Relaxed crystal structures

FeAl2O4 (I41/amd), relaxed in r2SCAN:
{"group": "I4_1/amd", "origin": 2, "cell": {"a": 5.701, "c": 8.277}, "sites": [["Fe", "4a", 0, 0.75, 0.125], ["Al", "8d", 0, 0, 0.5], ["O", "16h", 0, 0.0277, 0.2679]]}

FeAl3O6 (Pc), relaxed in r2SCAN:
{"group": "Pc", "cell": {"a": 7.128, "b": 4.826, "c": 5.187, "beta": 95.58}, "sites": [["Fe", "2a", 0.355, 0.7472, 0.29], ["Al", "2a", 0.8507, 0.7478, 0.3037], ["Al", "2a", 0.1406, 0.753, 0.7043], ["Al", "2a", 0.651, 0.7517, 0.7135], ["O", "2a", 0.4019, 0.8843, 0.6714], ["O", "2a", 0.0856, 0.9139, 0.3622], ["O", "2a", 0.2336, 0.4449, 0.4973], ["O", "2a", 0.9009, 0.597, 0.6609], ["O", "2a", 0.6064, 0.5897, 0.361], ["O", "2a", 0.7447, 0.0553, 0.5124]]}

FeAl2VO6 (R3), relaxed in r2SCAN:
{"group": "R3", "cell": {"a": 4.919, "c": 13.241}, "sites": [["Fe", "3a", 0, 0, 0.356], ["V", "3a", 0, 0, 0.8497], ["Al", "3a", 0, 0, 0.147], ["Al", "3a", 0, 0, 0.6426], ["O", "9b", 0.2938, -0.0233, 0.2419], ["O", "9b", 0.0275, -0.2865, 0.7432]]}

FeAl3O6 (R3), relaxed in r2SCAN:
{"group": "R3", "cell": {"a": 4.842, "c": 13.157}, "sites": [["Fe", "3a", 0, 0, 0.355], ["Al", "3a", 0, 0, 0.846], ["Al", "3a", 0, 0, 0.1468], ["Al", "3a", 0, 0, 0.6406], ["O", "9b", 0.3108, -0.0054, 0.2407], ["O", "9b", 0.0214, -0.287, 0.7447]]}
